Relaxed surfaces of NbRh3Al2 (P4/mmm)

Miller indices refer to the conventional cell with roughly a = 2.9 Å, c = 10.1 Å. A slab's termination, or an adsorbate's site, needn't be the most stable one. Unless it was free, the lattice is the bulk crystal's, which may come from another functional.

A (110) slab (8 Al, 4 Nb and 12 Rh atoms), relaxed in RPBE:
24
Lattice="4.1577 0 0 0 10.1063 0 0 0 21.0165" pbc="T T F"
Al 0 3.448 7.277
Al 0 6.659 7.277
Rh 2.079 5.053 7.354
Rh 2.079 1.865 7.473
Rh 2.079 8.242 7.473
Nb 0 0 7.649
Al 2.079 3.513 9.411
Al 2.079 6.593 9.411
Rh 0 1.968 9.478
Rh 0 5.053 9.459
Rh 0 8.138 9.478
Nb 2.079 0 9.558
Nb 0 0 11.458
Rh 2.079 1.968 11.539
Rh 2.079 8.138 11.539
Al 0 3.513 11.606
Rh 2.079 5.053 11.557
Al 0 6.593 11.606
Nb 2.079 0 13.367
Rh 0 1.865 13.543
Rh 0 8.242 13.543
Al 2.079 3.448 13.74
Rh 0 5.053 13.662
Al 2.079 6.659 13.74

A (110) slab with CO added as an adsorbate (16 Al, 1 C, 8 Nb, 1 O and 24 Rh atoms), relaxed in RPBE with the first 24 atoms held:
50
Lattice="8.3153 0 0 0 10.1063 0 0 0 21.0165" pbc="T T F"
Al 0 3.448 6.027
Al 4.158 3.448 6.027
Al 0 6.659 6.027
Al 4.158 6.659 6.027
Rh 2.079 5.053 6.104
Rh 6.236 5.053 6.104
Rh 2.079 1.865 6.223
Rh 6.236 1.865 6.223
Rh 2.079 8.242 6.223
Rh 6.236 8.242 6.223
Nb 0 0 6.399
Nb 4.158 0 6.399
Rh 0 1.968 8.228
Rh 4.158 1.968 8.228
Al 2.079 3.513 8.161
Al 6.236 3.513 8.161
Rh 0 5.053 8.209
Rh 4.158 5.053 8.209
Al 2.079 6.593 8.161
Al 6.236 6.593 8.161
Rh 0 8.138 8.228
Rh 4.158 8.138 8.228
Nb 2.079 0 8.308
Nb 6.236 0 8.308
Nb 4.171 0 10.145
Nb 0.021 0 10.337
Rh 2.073 1.939 10.31
Rh 6.236 1.952 10.295
Al 4.154 3.513 10.333
Al 8.312 3.522 10.305
Rh 2.085 5.053 10.285
Rh 6.228 5.053 10.291
Al 4.154 6.594 10.333
Al 8.312 6.585 10.305
Rh 2.073 8.167 10.31
Rh 6.236 8.154 10.296
Nb 6.164 0 12.19
Nb 2.223 0.001 12.338
Rh 4.126 1.904 12.274
Rh 8.289 2.036 12.311
Rh 8.288 8.069 12.311
Rh 4.126 8.202 12.274
Rh 0.009 5.053 12.37
Rh 4.167 5.053 12.396
Al 2.096 3.502 12.473
Al 6.218 3.481 12.49
Al 2.096 6.604 12.473
Al 6.218 6.626 12.49
C 8.227 0 12.892
O 0.841 -0.001 13.87

A (110) slab with CO added as an adsorbate (16 Al, 1 C, 8 Nb, 1 O and 24 Rh atoms), relaxed in RPBE with the first 24 atoms held:
50
Lattice="8.3153 0 0 0 10.1063 0 0 0 21.0165" pbc="T T F"
Al 0 3.448 6.027
Al 4.158 3.448 6.027
Al 0 6.659 6.027
Al 4.158 6.659 6.027
Rh 2.079 5.053 6.104
Rh 6.236 5.053 6.104
Rh 2.079 1.865 6.223
Rh 6.236 1.865 6.223
Rh 2.079 8.242 6.223
Rh 6.236 8.242 6.223
Nb 0 0 6.399
Nb 4.158 0 6.399
Rh 0 1.968 8.228
Rh 4.158 1.968 8.228
Al 2.079 3.513 8.161
Al 6.236 3.513 8.161
Rh 0 5.053 8.209
Rh 4.158 5.053 8.209
Al 2.079 6.593 8.161
Al 6.236 6.593 8.161
Rh 0 8.138 8.228
Rh 4.158 8.138 8.228
Nb 2.079 0 8.308
Nb 6.236 0 8.308
Nb 0 0 10.227
Nb 4.158 0 10.207
Rh 2.082 1.968 10.289
Rh 6.234 1.968 10.289
Al 4.158 3.528 10.344
Rh 2.031 5.053 10.323
Rh 6.284 5.053 10.323
Al 4.158 6.579 10.344
Rh 2.082 8.138 10.289
Rh 6.234 8.138 10.289
Al 0 3.494 10.35
Al 0 6.613 10.35
Nb 2.1 0 12.109
Nb 6.215 0 12.109
Rh 0 1.871 12.289
Rh 4.158 1.884 12.29
Rh 0 8.236 12.289
Rh 4.158 8.222 12.29
Rh 4.158 5.053 12.383
Al 2.096 3.452 12.482
Al 6.219 3.452 12.482
Al 2.097 6.655 12.482
Al 6.219 6.655 12.482
Rh 0 5.054 12.614
C 0 5.055 14.497
O 0.001 5.057 15.658
